Relaxed surfaces of TaTiO4 (Cmm2)

Miller indices refer to the conventional cell with roughly a = 6.6 Å, b = 6.7 Å, c = 15.2 Å. A slab's termination, or an adsorbate's site, needn't be the most stable one. Unless it was free, the lattice is the bulk crystal's, which may come from another functional.

A (010) slab (80 O, 20 Ta and 20 Ti atoms, net moment 15.9 μB), relaxed in r2SCAN:
120
Lattice="6.6308 0 0 0 15.0682 0 0 0 27.8941" pbc="T T F"
O 0 2.99 7.523
O 0 6.053 7.514
O 0 9.07 7.549
O 0 12.075 7.572
O 0 15.044 7.563
Ta 0 1.453 8.673
O 2.047 1.451 8.706
O 4.584 1.451 8.706
Ta 0 4.533 8.66
O 2.015 4.573 8.655
O 4.616 4.573 8.655
O 2.024 7.537 8.73
O 4.607 7.537 8.73
Ta 0 7.57 8.69
Ta 0 10.612 8.725
Ti 0 13.545 8.704
O 2.025 10.503 8.795
O 4.606 10.503 8.795
O 2.029 13.615 8.769
O 4.602 13.615 8.769
Ti 3.315 3.106 8.971
Ti 3.315 6.063 9.086
Ti 3.315 12.018 9.133
Ti 3.315 9.015 9.176
Ta 3.315 15.013 9.152
O 0 3.039 10.097
O 0 6.013 10.107
O 0 8.998 10.15
O 0 0.068 10.172
O 0 12.025 10.158
O 3.315 2.965 10.802
O 3.315 6.059 10.948
O 3.315 0.018 10.988
O 3.315 8.99 11.025
O 3.315 12.005 10.998
Ti 0 3.106 12.067
Ti 0 5.992 12.1
Ti 0 9.027 12.112
Ti 0 11.972 12.108
O 1.338 1.49 12.186
O 5.293 1.49 12.186
O 1.363 4.572 12.172
O 5.268 4.572 12.172
O 1.351 10.458 12.234
O 5.28 10.458 12.234
O 1.333 13.603 12.221
O 5.298 13.603 12.221
Ta 0 15.016 12.202
Ta 3.315 4.373 12.321
O 1.329 7.511 12.253
O 5.302 7.511 12.253
Ta 3.315 1.665 12.374
Ta 3.315 7.426 12.436
Ta 3.315 10.604 12.413
Ti 3.315 13.527 12.407
O 3.315 9.002 13.625
O 3.315 0.077 13.707
O 3.315 5.98 13.71
O 3.315 11.994 13.742
O 3.315 3.021 13.844
O 0 3.021 14.05
O 0 0.077 14.187
O 0 5.98 14.184
O 0 11.994 14.152
O 0 9.002 14.27
Ta 0 1.665 15.52
Ta 0 7.426 15.458
Ta 0 10.604 15.482
Ti 0 13.527 15.487
Ta 0 4.373 15.573
O 1.986 7.511 15.641
O 4.645 7.511 15.641
O 1.977 1.49 15.708
O 4.654 1.49 15.708
O 1.952 4.572 15.722
O 4.678 4.572 15.722
O 1.964 10.458 15.66
O 4.666 10.458 15.66
O 1.982 13.603 15.673
O 4.649 13.603 15.673
Ta 3.315 15.016 15.693
Ti 3.315 3.106 15.828
Ti 3.315 5.992 15.794
Ti 3.315 9.027 15.782
Ti 3.315 11.972 15.786
O 0 0.018 16.906
O 0 6.059 16.946
O 0 8.99 16.869
O 0 12.005 16.896
O 0 2.965 17.092
O 3.315 0.068 17.722
O 3.315 8.998 17.744
O 3.315 12.025 17.736
O 3.315 3.039 17.797
O 3.315 6.013 17.788
Ti 0 9.015 18.718
Ta 0 15.013 18.742
Ti 0 6.063 18.808
Ti 0 12.018 18.761
Ti 0 3.106 18.923
O 1.291 10.503 19.099
O 5.34 10.503 19.099
O 1.286 13.615 19.125
O 5.344 13.615 19.125
O 1.268 1.451 19.188
Ta 3.315 1.453 19.221
O 5.363 1.451 19.188
Ta 3.315 4.533 19.234
O 1.3 4.573 19.239
O 5.33 4.573 19.239
O 1.292 7.537 19.164
O 5.339 7.537 19.164
Ta 3.315 7.57 19.204
Ta 3.315 10.612 19.169
Ti 3.315 13.545 19.191
O 3.315 9.07 20.345
O 3.315 12.075 20.322
O 3.315 15.044 20.331
O 3.315 2.99 20.371
O 3.315 6.053 20.38
